Relaxed structures from a DFT study of O on N's site at the inversion domain boundary of the type IDB* on (10-10) in AlN (P63mc)

They can include metastable forms and reference structures, such as a clean host or a free molecule. Learned potentials proposed many of the starting structures, and made any amorphous part.

A guest at one site (Al168N167O, charge +1), relaxed in r2SCAN:
336
Lattice="9.3213 0 0 0 9.9579 0 0 0 37.7299" pbc="T T T"
N 0.002 3.038 0.883
N 3.103 3.038 0.883
N 6.213 3.038 0.869
Al 3.115 4.941 0.855
Al 6.213 4.94 0.856
Al 9.312 4.941 0.855
N 0.003 8.012 0.87
N 3.103 8.012 0.87
N 6.213 8.014 0.868
Al 3.111 9.91 0.859
Al 6.213 9.911 0.856
Al 9.315 9.91 0.859
Al 1.553 2.427 1.696
N 4.66 0.544 1.764
N 7.767 0.544 1.764
N 1.553 0.557 1.78
Al 4.667 2.438 1.751
Al 7.76 2.438 1.751
N 1.553 5.505 1.768
N 4.66 5.525 1.764
N 7.767 5.525 1.764
Al 1.553 7.421 1.75
Al 4.661 7.426 1.756
Al 7.765 7.426 1.756
N 4.648 3.038 3.549
N 7.778 3.038 3.549
O 1.553 3.046 3.557
Al 4.667 4.943 3.551
Al 7.76 4.943 3.551
Al 1.553 5.018 3.557
N 1.553 7.994 3.556
N 4.657 8.013 3.558
N 7.77 8.013 3.558
Al 1.553 9.889 3.557
Al 4.663 9.912 3.552
Al 7.764 9.912 3.552
N 6.213 0.55 4.448
N 0.012 0.559 4.443
N 3.093 0.559 4.443
Al 6.213 2.444 4.449
Al 3.157 2.427 4.478
Al 9.27 2.427 4.478
N 0.002 5.506 4.45
N 3.103 5.506 4.45
N 6.213 5.525 4.451
Al 3.113 7.42 4.454
Al 6.213 7.425 4.453
Al 9.314 7.42 4.454
N 0.01 3.048 6.228
N 3.095 3.048 6.228
N 6.213 3.048 6.234
N 3.106 8.024 6.237
N 6.213 8.026 6.241
N 9.32 8.024 6.237
Al 0 4.941 6.27
Al 3.106 4.941 6.27
Al 6.213 4.94 6.26
Al 0.001 9.912 6.264
Al 3.105 9.912 6.264
Al 6.213 9.916 6.259
N 1.553 0.542 7.116
N 4.657 0.548 7.109
N 7.769 0.548 7.109
Al 1.553 2.457 7.127
Al 4.663 2.465 7.121
Al 7.764 2.465 7.121
N 1.553 5.522 7.117
N 4.659 5.52 7.115
N 7.768 5.52 7.115
Al 1.553 7.444 7.122
Al 4.662 7.443 7.121
Al 7.765 7.443 7.121
Al 1.553 0.64 9.011
Al 4.659 0.644 9.006
Al 7.768 0.644 9.006
N 1.553 2.564 8.989
N 4.658 2.567 8.985
N 7.769 2.567 8.985
Al 1.553 5.625 9.012
Al 4.66 5.623 9.01
Al 7.767 5.623 9.01
N 1.553 7.545 8.989
N 4.66 7.543 8.989
N 7.767 7.544 8.989
N 3.107 0.058 9.864
N 6.213 0.059 9.861
N 9.32 0.058 9.864
Al -0.001 3.147 9.868
Al 3.106 3.147 9.868
Al 6.213 3.148 9.865
N -0.001 5.037 9.865
N 3.106 5.037 9.865
N 6.213 5.037 9.864
Al 3.107 8.125 9.867
Al 6.213 8.126 9.865
Al 9.32 8.125 9.867
Al 3.107 0.655 11.673
Al 6.214 0.655 11.671
Al 9.32 0.655 11.673
N -0.001 2.553 11.655
N 3.107 2.553 11.655
N 6.214 2.553 11.653
Al -0.001 5.635 11.674
Al 3.107 5.635 11.674
Al 6.214 5.635 11.673
N -0.001 7.532 11.655
N 3.106 7.532 11.655
N 6.214 7.532 11.654
N 1.553 0.062 12.552
N 4.66 0.062 12.552
N 7.767 0.062 12.552
Al 1.553 3.14 12.561
Al 4.66 3.14 12.561
Al 7.767 3.14 12.561
N 1.553 5.041 12.553
N 4.66 5.041 12.553
N 7.767 5.041 12.553
Al 1.553 8.119 12.561
Al 4.66 8.119 12.561
Al 7.767 8.119 12.561
N 1.553 2.551 14.347
N 4.66 2.551 14.346
N 7.767 2.551 14.346
N 1.553 7.53 14.347
N 4.66 7.53 14.347
N 7.767 7.53 14.347
Al 1.553 0.651 14.357
Al 4.66 0.651 14.357
Al 7.767 0.651 14.357
Al 1.553 5.63 14.357
Al 4.66 5.63 14.357
Al 7.767 5.63 14.357
N -0.001 0.061 15.244
N 3.106 0.061 15.244
N 6.213 0.061 15.244
N -0.001 5.04 15.244
N 3.106 5.04 15.244
N 6.213 5.04 15.244
Al -0.001 3.14 15.251
Al 3.106 3.14 15.251
Al 6.213 3.14 15.251
Al -0.001 8.119 15.251
Al 3.106 8.119 15.251
Al 6.213 8.119 15.251
Al -0.001 0.65 17.045
Al 3.106 0.65 17.045
Al 6.213 0.65 17.045
N -0.001 2.55 17.039
N 3.106 2.55 17.039
N 6.213 2.55 17.039
Al -0.001 5.629 17.045
Al 3.106 5.629 17.045
Al 6.213 5.629 17.045
N -0.001 7.529 17.039
N 3.106 7.529 17.039
N 6.213 7.529 17.039
N 1.553 0.06 17.936
N 4.66 0.06 17.936
N 7.767 0.06 17.936
Al 1.553 3.139 17.94
Al 4.66 3.139 17.94
Al 7.767 3.139 17.94
N 1.553 5.039 17.936
N 4.66 5.039 17.936
N 7.767 5.039 17.936
Al 1.553 8.118 17.94
Al 4.66 8.118 17.94
Al 7.767 8.118 17.94
Al 1.553 0.65 19.733
Al 4.66 0.65 19.734
Al 7.767 0.65 19.734
N 1.553 2.55 19.73
N 4.66 2.55 19.73
N 7.767 2.55 19.73
Al 1.553 5.629 19.734
Al 4.66 5.629 19.734
Al 7.767 5.629 19.734
N 1.553 7.529 19.73
N 4.66 7.529 19.73
N 7.767 7.529 19.73
N -0.001 0.061 20.627
N 3.106 0.061 20.627
N 6.213 0.061 20.627
Al -0.001 3.14 20.628
Al 3.106 3.14 20.628
Al 6.213 3.14 20.628
N -0.001 5.04 20.627
N 3.106 5.04 20.627
N 6.213 5.04 20.627
Al -0.001 8.119 20.628
Al 3.106 8.119 20.628
Al 6.213 8.119 20.628
Al 3.106 0.651 22.423
Al 6.213 0.651 22.423
Al 9.32 0.651 22.423
N 3.106 2.552 22.422
N 6.213 2.552 22.422
N 9.32 2.552 22.422
Al 3.106 5.63 22.423
Al 6.213 5.63 22.423
Al 9.32 5.63 22.423
N 3.106 7.531 22.422
N 6.213 7.531 22.422
N 9.32 7.531 22.422
N 1.553 0.063 23.319
N 4.66 0.063 23.319
N 7.767 0.063 23.319
Al 1.553 3.145 23.312
Al 4.66 3.145 23.312
Al 7.767 3.145 23.312
N 1.553 5.042 23.319
N 4.66 5.042 23.319
N 7.767 5.042 23.319
Al 1.553 8.124 23.312
Al 4.66 8.124 23.312
Al 7.767 8.124 23.312
Al 1.553 0.657 25.117
Al 4.66 0.657 25.117
Al 7.767 0.657 25.117
N 1.553 2.547 25.111
N 4.66 2.547 25.111
N 7.767 2.547 25.111
Al 1.553 5.636 25.117
Al 4.66 5.636 25.117
Al 7.767 5.636 25.117
N 1.553 7.526 25.111
N 4.66 7.526 25.111
N 7.767 7.526 25.111
N 3.106 0.075 25.985
N 6.213 0.075 25.985
N 9.32 0.075 25.985
Al 3.106 3.134 25.976
Al 6.213 3.134 25.976
Al 9.32 3.134 25.976
N 3.106 5.054 25.984
N 6.213 5.054 25.984
N 9.32 5.054 25.984
Al 3.106 8.113 25.975
Al 6.213 8.113 25.975
Al 9.32 8.113 25.975
N 3.106 3.037 27.861
N 6.213 3.037 27.861
N 9.32 3.037 27.861
Al 3.106 4.957 27.86
Al 6.213 4.957 27.86
Al 9.32 4.957 27.86
N 3.106 8.016 27.861
N 6.213 8.016 27.861
N 9.32 8.016 27.861
Al 3.106 9.936 27.86
Al 6.213 9.936 27.86
Al 9.32 9.936 27.86
N 1.553 0.564 28.735
N 4.66 0.564 28.735
N 7.767 0.564 28.735
Al 1.553 2.453 28.718
Al 4.66 2.453 28.718
Al 7.767 2.453 28.718
N 1.553 5.542 28.735
N 4.66 5.542 28.735
N 7.767 5.542 28.735
Al 1.553 7.432 28.718
Al 4.66 7.432 28.718
Al 7.767 7.432 28.718
N 1.553 3.045 30.527
N 4.66 3.045 30.527
N 7.767 3.045 30.527
Al 1.553 4.942 30.523
Al 4.66 4.942 30.523
Al 7.767 4.942 30.523
N 1.553 8.024 30.526
N 4.66 8.024 30.527
N 7.767 8.024 30.527
Al 1.553 9.921 30.523
Al 4.66 9.921 30.523
Al 7.767 9.921 30.523
N -0.001 0.555 31.424
N 3.106 0.555 31.424
N 6.213 0.555 31.424
Al -0.001 2.456 31.412
Al 3.106 2.456 31.412
Al 6.213 2.456 31.413
N -0.001 5.534 31.423
N 3.106 5.534 31.423
N 6.213 5.534 31.423
Al 3.106 7.435 31.411
Al 6.213 7.435 31.412
Al 9.32 7.435 31.411
N -0.001 3.043 33.219
N 3.106 3.043 33.219
N 6.213 3.043 33.22
Al -0.001 4.943 33.207
Al 3.106 4.943 33.207
Al 6.213 4.943 33.207
N -0.001 8.022 33.218
N 3.106 8.022 33.218
N 6.213 8.022 33.218
Al -0.001 9.921 33.208
Al 3.106 9.921 33.208
Al 6.213 9.922 33.208
N 1.553 0.553 34.116
N 4.659 0.553 34.116
N 7.768 0.553 34.116
Al 1.553 2.452 34.102
Al 4.659 2.452 34.102
Al 7.767 2.452 34.102
N 1.553 5.531 34.115
N 4.659 5.532 34.114
N 7.767 5.532 34.114
Al 1.553 7.431 34.101
Al 4.66 7.432 34.102
Al 7.767 7.432 34.102
N 1.553 3.039 35.914
N 4.659 3.041 35.912
N 7.768 3.041 35.912
Al 1.553 4.94 35.895
Al 4.661 4.941 35.895
Al 7.766 4.941 35.895
N 1.553 8.018 35.908
N 4.659 8.019 35.909
N 7.768 8.019 35.909
Al 1.553 9.917 35.896
Al 4.66 9.918 35.897
Al 7.767 9.918 35.897
N 0.001 0.55 36.81
N 3.105 0.55 36.81
N 6.213 0.549 36.805
Al 3.108 2.447 36.788
Al 6.213 2.447 36.791
Al 9.319 2.447 36.788
N 0 5.526 36.806
N 3.106 5.526 36.806
N 6.213 5.528 36.804
Al 3.106 7.428 36.79
Al 6.213 7.428 36.792
Al 9.32 7.428 36.79

A guest at one site (Al168N167O, charge +1), relaxed in r2SCAN:
336
Lattice="9.3213 0 0 0 9.9579 0 0 0 37.7299" pbc="T T T"
O -0.001 3.044 0.865
N 3.095 3.035 0.859
N 6.225 3.035 0.859
Al 3.114 4.939 0.858
Al 6.206 4.939 0.859
Al -0.001 5.014 0.865
N -0.001 7.992 0.865
N 3.104 8.01 0.867
N 6.216 8.01 0.867
Al -0.001 9.885 0.865
Al 3.109 9.908 0.86
Al 6.21 9.908 0.86
N 4.66 0.547 1.757
N 1.54 0.557 1.752
N 7.78 0.557 1.752
Al 1.604 2.427 1.792
Al 4.66 2.443 1.763
Al 7.716 2.427 1.792
N 1.549 5.503 1.759
N 4.66 5.521 1.76
N 7.771 5.503 1.759
Al 1.559 7.419 1.767
Al 4.66 7.424 1.766
Al 7.761 7.419 1.767
N 1.542 3.038 3.542
N 4.66 3.037 3.547
N 7.778 3.038 3.542
N 1.553 8.013 3.549
N 7.767 8.013 3.549
Al 1.552 4.942 3.573
Al 4.66 4.94 3.564
Al 7.768 4.942 3.573
N 4.66 8.015 3.553
Al 1.551 9.912 3.567
Al 4.66 9.916 3.562
Al 7.769 9.912 3.567
N -0.001 0.546 4.449
N 3.104 0.551 4.444
N 6.216 0.551 4.444
N 3.106 5.526 4.448
N 6.214 5.526 4.448
Al -0.001 2.439 4.464
Al 3.11 2.445 4.457
Al 6.211 2.445 4.457
N -0.001 5.528 4.45
Al -0.001 7.426 4.457
Al 3.108 7.426 4.456
Al 6.212 7.426 4.456
N -0.001 3.05 6.238
N 3.105 3.05 6.236
N 6.216 3.05 6.235
N -0.001 8.028 6.24
N 3.106 8.029 6.239
N 6.214 8.029 6.239
Al -0.001 4.941 6.267
Al 3.107 4.941 6.264
Al 6.214 4.941 6.264
Al -0.001 9.916 6.267
Al 3.106 9.919 6.262
Al 6.214 9.919 6.262
N 1.553 0.547 7.114
N 4.66 0.548 7.111
N 7.767 0.547 7.114
Al 1.553 2.466 7.122
Al 4.66 2.467 7.119
Al 7.767 2.466 7.122
N 1.553 5.525 7.115
N 4.66 5.525 7.114
N 7.767 5.525 7.116
Al 1.553 7.445 7.121
Al 4.66 7.446 7.121
Al 7.767 7.445 7.121
Al 1.553 0.645 9.007
Al 4.66 0.645 9.005
Al 7.767 0.645 9.007
N 1.553 2.566 8.99
N 4.66 2.567 8.988
N 7.767 2.566 8.99
Al 1.553 5.625 9.008
Al 4.66 5.625 9.007
Al 7.767 5.625 9.008
N 1.553 7.545 8.99
N 4.66 7.545 8.99
N 7.767 7.545 8.99
N 0 0.059 9.864
N 3.107 0.059 9.864
N 6.213 0.059 9.864
Al 0 3.148 9.865
Al 3.107 3.148 9.865
Al 6.213 3.148 9.865
N -0.001 5.038 9.865
N 3.107 5.038 9.865
N 6.213 5.038 9.865
Al 0 8.127 9.865
Al 3.107 8.127 9.865
Al 6.214 8.127 9.865
Al 0 0.657 11.671
Al 3.107 0.657 11.67
Al 6.214 0.657 11.67
N 0 2.554 11.656
N 3.107 2.554 11.655
N 6.214 2.554 11.655
Al 0 5.636 11.671
Al 3.107 5.636 11.671
Al 6.214 5.636 11.671
N 0 7.533 11.656
N 3.107 7.533 11.656
N 6.214 7.533 11.656
N 1.553 0.064 12.553
N 4.66 0.064 12.553
N 7.767 0.064 12.553
Al 1.553 3.141 12.559
Al 4.66 3.142 12.559
Al 7.767 3.141 12.559
N 1.553 5.042 12.553
N 4.66 5.042 12.553
N 7.767 5.042 12.553
Al 1.553 8.12 12.559
Al 4.66 8.12 12.559
Al 7.767 8.12 12.559
N 1.553 2.552 14.348
N 4.66 2.552 14.348
N 7.767 2.552 14.348
N 1.553 7.531 14.348
N 4.66 7.531 14.348
N 7.767 7.531 14.348
Al 1.553 0.652 14.355
Al 4.66 0.652 14.355
Al 7.767 0.652 14.355
Al 1.553 5.631 14.355
Al 4.66 5.631 14.355
Al 7.767 5.631 14.355
N 0 0.062 15.245
N 3.107 0.062 15.245
N 6.214 0.062 15.245
Al 0 3.141 15.249
Al 3.107 3.141 15.249
Al 6.214 3.141 15.249
N 0 5.041 15.245
N 3.107 5.041 15.245
N 6.214 5.041 15.245
Al 0 8.12 15.249
Al 3.107 8.12 15.249
Al 6.214 8.12 15.249
Al 0 0.651 17.042
Al 3.107 0.651 17.043
Al 6.214 0.651 17.043
N 0 2.551 17.039
N 3.107 2.551 17.039
N 6.214 2.551 17.039
Al 0 5.63 17.043
Al 3.107 5.63 17.043
Al 6.214 5.63 17.043
N 0 7.53 17.039
N 3.107 7.53 17.039
N 6.214 7.53 17.039
N 1.553 0.062 17.936
N 4.66 0.062 17.936
N 7.767 0.062 17.936
Al 1.553 3.141 17.938
Al 4.66 3.141 17.938
Al 7.767 3.141 17.938
N 1.553 5.041 17.936
N 4.66 5.041 17.936
N 7.767 5.041 17.936
Al 1.553 8.12 17.938
Al 4.66 8.12 17.938
Al 7.767 8.12 17.938
Al 1.553 0.652 19.731
Al 4.66 0.652 19.731
Al 7.767 0.652 19.731
N 1.553 2.552 19.731
N 4.66 2.552 19.731
N 7.767 2.552 19.731
Al 1.553 5.631 19.731
Al 4.66 5.631 19.731
Al 7.767 5.631 19.731
N 1.553 7.531 19.731
N 4.66 7.531 19.731
N 7.767 7.531 19.731
N 0 0.063 20.628
N 3.107 0.063 20.628
N 6.214 0.063 20.628
Al 0 3.142 20.626
Al 3.107 3.142 20.626
Al 6.214 3.142 20.626
N 0 5.042 20.628
N 3.107 5.042 20.628
N 6.214 5.042 20.628
Al 0 8.121 20.626
Al 3.107 8.121 20.626
Al 6.214 8.121 20.626
Al -0.001 0.652 22.421
Al 3.107 0.652 22.421
Al 6.214 0.652 22.421
N -0.001 2.553 22.423
N 3.107 2.553 22.422
N 6.214 2.553 22.422
Al -0.001 5.631 22.421
Al 3.107 5.631 22.421
Al 6.214 5.631 22.421
N -0.001 7.532 22.422
N 3.107 7.532 22.422
N 6.214 7.532 22.422
N 1.553 0.065 23.32
N 4.66 0.065 23.32
N 7.767 0.065 23.32
Al 1.553 3.147 23.31
Al 4.66 3.147 23.31
Al 7.767 3.147 23.31
N 1.553 5.044 23.319
N 4.66 5.044 23.319
N 7.767 5.044 23.319
Al 1.553 8.126 23.31
Al 4.66 8.126 23.31
Al 7.767 8.126 23.31
Al 1.553 0.659 25.115
Al 4.66 0.659 25.115
Al 7.767 0.659 25.115
N 1.553 2.549 25.111
N 4.66 2.549 25.111
N 7.767 2.549 25.111
Al 1.553 5.638 25.115
Al 4.66 5.638 25.115
Al 7.767 5.638 25.115
N 1.553 7.528 25.111
N 4.66 7.528 25.111
N 7.767 7.528 25.111
N -0.001 0.077 25.985
N 3.107 0.077 25.985
N 6.214 0.077 25.985
Al -0.001 3.135 25.973
Al 3.107 3.135 25.973
Al 6.214 3.135 25.973
N -0.001 5.056 25.985
N 3.107 5.056 25.985
N 6.214 5.056 25.985
Al -0.001 8.114 25.973
Al 3.107 8.114 25.973
Al 6.214 8.114 25.973
N -0.001 3.038 27.861
N 3.107 3.038 27.862
N 6.214 3.038 27.862
Al -0.001 4.958 27.858
Al 3.107 4.958 27.858
Al 6.214 4.958 27.858
N -0.001 8.017 27.861
N 3.107 8.017 27.861
N 6.214 8.017 27.861
Al -0.001 9.937 27.858
Al 3.107 9.937 27.858
Al 6.214 9.937 27.858
N 1.553 0.563 28.736
N 4.66 0.563 28.736
N 7.767 0.563 28.736
Al 1.553 2.453 28.716
Al 4.66 2.453 28.716
Al 7.767 2.453 28.716
N 1.553 5.542 28.735
N 4.66 5.542 28.735
N 7.767 5.542 28.735
Al 1.553 7.432 28.715
Al 4.66 7.432 28.715
Al 7.767 7.432 28.715
N 1.553 3.043 30.528
N 4.66 3.043 30.529
N 7.768 3.043 30.528
Al 1.553 4.941 30.52
Al 4.66 4.941 30.52
Al 7.767 4.941 30.52
N 1.553 8.022 30.527
N 4.66 8.023 30.527
N 7.767 8.022 30.527
Al 1.553 9.919 30.521
Al 4.66 9.92 30.522
Al 7.767 9.919 30.521
N -0.001 0.553 31.425
N 3.106 0.553 31.425
N 6.214 0.553 31.425
Al -0.001 2.453 31.41
Al 3.106 2.453 31.41
Al 6.214 2.453 31.41
N -0.001 5.531 31.424
N 3.106 5.532 31.423
N 6.214 5.532 31.423
Al -0.001 7.432 31.408
Al 3.107 7.433 31.409
Al 6.214 7.433 31.409
N -0.001 3.039 33.223
N 3.106 3.04 33.221
N 6.215 3.04 33.221
Al -0.001 4.939 33.205
Al 3.108 4.94 33.204
Al 6.213 4.94 33.204
N -0.001 8.017 33.217
N 3.106 8.018 33.218
N 6.214 8.018 33.218
Al -0.001 9.916 33.206
Al 3.107 9.917 33.206
Al 6.213 9.917 33.206
N 1.552 0.549 34.119
N 4.66 0.548 34.114
N 7.769 0.549 34.119
Al 1.555 2.447 34.097
Al 4.66 2.447 34.1
Al 7.766 2.447 34.097
N 1.552 5.526 34.115
N 4.66 5.527 34.113
N 7.768 5.526 34.115
Al 1.553 7.427 34.099
Al 4.66 7.427 34.101
Al 7.767 7.427 34.099
N 1.55 3.036 35.922
N 4.66 3.036 35.908
N 7.77 3.036 35.922
Al 1.561 4.939 35.893
Al 4.66 4.938 35.894
Al 7.759 4.939 35.893
N 1.549 8.011 35.908
N 4.66 8.012 35.907
N 7.771 8.011 35.908
Al 1.558 9.908 35.898
Al 4.66 9.909 35.894
Al 7.762 9.908 35.898
Al -0.001 2.425 36.736
N 3.106 0.542 36.803
N 6.213 0.542 36.803
N -0.001 0.556 36.819
Al 3.114 2.436 36.791
Al 6.206 2.436 36.791
N -0.001 5.503 36.807
N 3.107 5.523 36.802
N 6.214 5.523 36.802
Al -0.001 7.419 36.79
Al 3.108 7.424 36.796
Al 6.212 7.424 36.796

A guest at one site (Al168N167O, charge +1), relaxed in r2SCAN:
336
Lattice="9.3213 0 0 0 9.9579 0 0 0 37.7299" pbc="T T T"
N 0 3.04 0.866
N 3.107 3.04 0.866
N 6.214 3.04 0.866
Al 0 4.94 0.864
Al 3.107 4.94 0.864
Al 6.214 4.94 0.864
N 0 8.019 0.866
N 3.107 8.019 0.866
N 6.214 8.019 0.866
Al 0 9.919 0.864
Al 3.107 9.919 0.864
Al 6.214 9.919 0.864
N 1.553 0.55 1.763
N 4.661 0.55 1.763
N 7.768 0.55 1.763
Al 1.553 2.45 1.758
Al 4.661 2.45 1.759
Al 7.768 2.45 1.758
N 1.553 5.529 1.763
N 4.661 5.529 1.764
N 7.768 5.529 1.763
Al 1.553 7.429 1.758
Al 4.661 7.429 1.758
Al 7.768 7.429 1.758
N 1.554 3.039 3.558
N 4.661 3.039 3.558
N 7.768 3.039 3.558
Al 1.554 4.94 3.554
Al 4.661 4.94 3.554
Al 7.768 4.94 3.554
N 1.554 8.018 3.558
N 4.661 8.018 3.558
N 7.768 8.018 3.558
Al 1.553 9.919 3.554
Al 4.661 9.919 3.554
Al 7.768 9.919 3.554
Al 0 2.446 4.443
Al 3.107 2.446 4.443
Al 6.214 2.446 4.443
Al 0 7.425 4.442
Al 3.107 7.425 4.442
Al 6.214 7.425 4.442
N 0 0.548 4.455
N 3.107 0.548 4.455
N 6.214 0.548 4.455
N 0 5.527 4.455
N 3.107 5.527 4.456
N 6.214 5.527 4.456
N 0 3.044 6.247
N 3.107 3.043 6.247
N 6.214 3.043 6.247
Al 0 4.933 6.248
Al 3.107 4.933 6.248
Al 6.214 4.933 6.248
N 0 8.023 6.247
N 3.107 8.022 6.247
N 6.214 8.022 6.247
Al 0 9.912 6.248
Al 3.107 9.912 6.248
Al 6.214 9.912 6.248
N 1.553 0.537 7.121
N 4.661 0.537 7.121
N 7.768 0.537 7.121
Al 1.553 2.457 7.106
Al 4.661 2.457 7.107
Al 7.768 2.457 7.106
N 1.553 5.515 7.121
N 4.661 5.515 7.122
N 7.768 5.515 7.121
Al 1.553 7.436 7.106
Al 4.661 7.436 7.106
Al 7.768 7.436 7.106
Al 1.553 0.635 8.991
Al 4.661 0.635 8.991
Al 7.768 0.635 8.991
N 1.553 2.555 8.998
N 4.661 2.555 8.999
N 7.768 2.555 8.998
Al 1.553 5.615 8.992
Al 4.661 5.614 8.992
Al 7.768 5.615 8.992
N 1.553 7.535 8.996
N 4.661 7.534 8.997
N 7.768 7.535 8.996
Al 0 3.141 9.849
Al 3.107 3.141 9.849
Al 6.214 3.141 9.849
Al 0 8.12 9.848
Al 3.107 8.119 9.848
Al 6.214 8.119 9.848
N 0 0.052 9.872
N 3.107 0.051 9.871
N 6.214 0.051 9.871
N 0 5.03 9.873
N 3.106 5.03 9.873
N 6.215 5.03 9.873
Al 0 0.654 11.654
Al 3.108 0.653 11.654
Al 6.213 0.653 11.654
N 0 2.552 11.667
N 3.106 2.551 11.666
N 6.215 2.551 11.666
Al 0 5.635 11.655
Al 3.107 5.634 11.655
Al 6.214 5.634 11.655
N 0 7.531 11.662
N 3.106 7.531 11.663
N 6.215 7.531 11.663
Al 1.555 3.143 12.541
Al 4.661 3.143 12.544
Al 7.766 3.143 12.541
Al 1.553 8.121 12.542
Al 4.661 8.121 12.544
Al 7.768 8.121 12.542
N 1.553 0.065 12.56
N 4.661 0.064 12.557
N 7.768 0.065 12.56
N 1.552 5.042 12.564
N 4.661 5.043 12.559
N 7.769 5.042 12.564
Al 1.562 0.653 14.338
Al 4.661 0.654 14.339
Al 7.759 0.653 14.338
Al 1.558 5.642 14.343
Al 4.661 5.64 14.339
Al 7.763 5.642 14.343
N 1.55 2.556 14.367
N 4.661 2.556 14.352
N 7.771 2.556 14.367
N 1.55 7.539 14.353
N 4.661 7.537 14.351
N 7.771 7.539 14.353
N 3.107 0.069 15.247
N 6.214 0.069 15.247
Al 0 3.167 15.18
Al 3.114 3.156 15.235
Al 6.207 3.156 15.235
N 3.107 5.05 15.247
N 6.214 5.05 15.247
Al 0 8.131 15.234
Al 3.109 8.126 15.24
Al 6.213 8.126 15.24
N 0 0.089 15.251
N 0 5.036 15.263
Al 0 0.58 17.038
Al 3.114 0.654 17.032
Al 6.207 0.654 17.032
O 0 2.549 17.039
N 3.095 2.558 17.033
N 6.226 2.558 17.033
Al 3.11 5.643 17.034
Al 6.211 5.643 17.034
Al 0 5.666 17.038
N 3.104 7.541 17.041
N 6.217 7.541 17.041
N 0 7.559 17.039
N 1.55 0.09 17.933
N 4.661 0.072 17.934
N 7.771 0.09 17.933
Al 4.661 3.15 17.938
N 1.541 5.036 17.926
N 4.661 5.046 17.931
N 7.781 5.036 17.926
Al 1.56 8.131 17.942
Al 4.661 8.127 17.941
Al 7.761 8.131 17.942
Al 1.605 3.166 17.967
Al 7.716 3.166 17.967
Al 1.553 0.653 19.745
Al 4.66 0.656 19.736
Al 7.768 0.653 19.745
N 1.542 2.556 19.715
N 4.66 2.557 19.721
N 7.779 2.556 19.715
Al 1.551 5.641 19.739
Al 4.66 5.637 19.734
Al 7.77 5.641 19.739
N 1.553 7.539 19.723
N 4.66 7.537 19.726
N 7.768 7.539 19.723
N 0 0.067 20.624
N 3.106 0.068 20.621
N 6.215 0.068 20.621
Al 3.11 3.146 20.635
Al 6.211 3.146 20.635
Al 0 3.153 20.642
N 0 5.048 20.622
N 3.104 5.044 20.617
N 6.217 5.044 20.617
Al 0 8.124 20.635
Al 3.109 8.124 20.634
Al 6.212 8.124 20.634
Al 0 0.65 22.434
Al 3.107 0.65 22.432
Al 6.214 0.65 22.432
N 0 2.552 22.415
N 3.105 2.552 22.412
N 6.216 2.552 22.412
Al 0 5.633 22.434
Al 3.106 5.631 22.429
Al 6.215 5.631 22.429
N 0 7.532 22.416
N 3.106 7.531 22.415
N 6.214 7.531 22.415
N 1.554 0.061 23.313
N 4.66 0.061 23.312
N 7.767 0.061 23.313
Al 1.554 3.144 23.321
Al 4.66 3.143 23.318
Al 7.767 3.144 23.321
N 1.554 5.04 23.312
N 4.66 5.039 23.31
N 7.767 5.04 23.312
Al 1.554 8.122 23.321
Al 4.66 8.121 23.32
Al 7.767 8.122 23.321
Al 1.554 0.65 25.127
Al 4.66 0.65 25.126
Al 7.767 0.65 25.127
N 1.553 2.54 25.104
N 4.66 2.54 25.102
N 7.768 2.54 25.104
Al 1.554 5.63 25.126
Al 4.66 5.629 25.125
Al 7.767 5.63 25.126
N 1.553 7.519 25.104
N 4.66 7.519 25.103
N 7.768 7.519 25.104
N 0 0.066 25.979
N 3.107 0.066 25.979
N 6.214 0.066 25.979
Al 0 3.125 25.984
Al 3.107 3.125 25.983
Al 6.214 3.125 25.983
N 0 5.044 25.978
N 3.107 5.044 25.978
N 6.214 5.044 25.978
Al 0 8.103 25.984
Al 3.107 8.103 25.983
Al 6.214 8.103 25.983
N 0 3.026 27.855
N 3.107 3.026 27.854
N 6.214 3.026 27.854
Al 0 4.947 27.869
Al 3.107 4.946 27.868
Al 6.214 4.946 27.868
N 0 8.005 27.855
N 3.107 8.005 27.855
N 6.214 8.005 27.855
Al 0 9.925 27.869
Al 3.107 9.925 27.869
Al 6.214 9.925 27.869
N 1.553 0.554 28.729
N 4.66 0.554 28.729
N 7.767 0.554 28.729
Al 1.553 2.444 28.727
Al 4.66 2.444 28.727
Al 7.767 2.444 28.727
N 1.553 5.533 28.729
N 4.66 5.533 28.729
N 7.767 5.533 28.729
Al 1.553 7.423 28.727
Al 4.66 7.423 28.727
Al 7.768 7.423 28.727
N 1.553 3.038 30.52
N 4.66 3.038 30.52
N 7.768 3.038 30.52
Al 1.553 4.935 30.532
Al 4.66 4.935 30.532
Al 7.768 4.935 30.532
N 1.553 8.017 30.521
N 4.66 8.017 30.521
N 7.768 8.017 30.521
Al 1.553 9.914 30.532
Al 4.66 9.914 30.532
Al 7.768 9.914 30.532
N 0 0.549 31.418
N 3.107 0.549 31.418
N 6.214 0.549 31.418
Al 0 2.45 31.421
Al 3.107 2.45 31.421
Al 6.214 2.45 31.421
N 0 5.528 31.418
N 3.107 5.528 31.418
N 6.214 5.528 31.418
Al 0 7.429 31.421
Al 3.107 7.429 31.421
Al 6.214 7.429 31.421
N 0 3.04 33.212
N 3.107 3.04 33.212
N 6.214 3.04 33.212
Al 0 4.939 33.216
Al 3.107 4.939 33.216
Al 6.214 4.939 33.216
N 0 8.019 33.212
N 3.107 8.019 33.212
N 6.214 8.019 33.212
Al 0 9.918 33.216
Al 3.107 9.918 33.217
Al 6.214 9.918 33.217
N 1.553 0.551 34.11
N 4.66 0.551 34.11
N 7.768 0.551 34.11
Al 1.553 2.451 34.111
Al 4.66 2.451 34.111
Al 7.768 2.451 34.111
N 1.553 5.53 34.11
N 4.66 5.53 34.11
N 7.768 5.53 34.11
Al 1.553 7.43 34.111
Al 4.66 7.43 34.111
Al 7.768 7.43 34.111
N 1.553 3.041 35.904
N 4.661 3.041 35.904
N 7.768 3.041 35.904
Al 1.553 4.94 35.905
Al 4.661 4.94 35.905
Al 7.768 4.94 35.905
N 1.553 8.02 35.904
N 4.661 8.02 35.904
N 7.768 8.02 35.904
Al 1.553 9.919 35.905
Al 4.661 9.919 35.905
Al 7.768 9.919 35.905
N 0 0.551 36.801
N 3.107 0.551 36.801
N 6.214 0.551 36.801
Al 0 2.451 36.8
Al 3.107 2.451 36.8
Al 6.214 2.451 36.8
N 0 5.53 36.801
N 3.107 5.53 36.801
N 6.214 5.53 36.801
Al 0 7.43 36.8
Al 3.107 7.43 36.8
Al 6.214 7.43 36.8
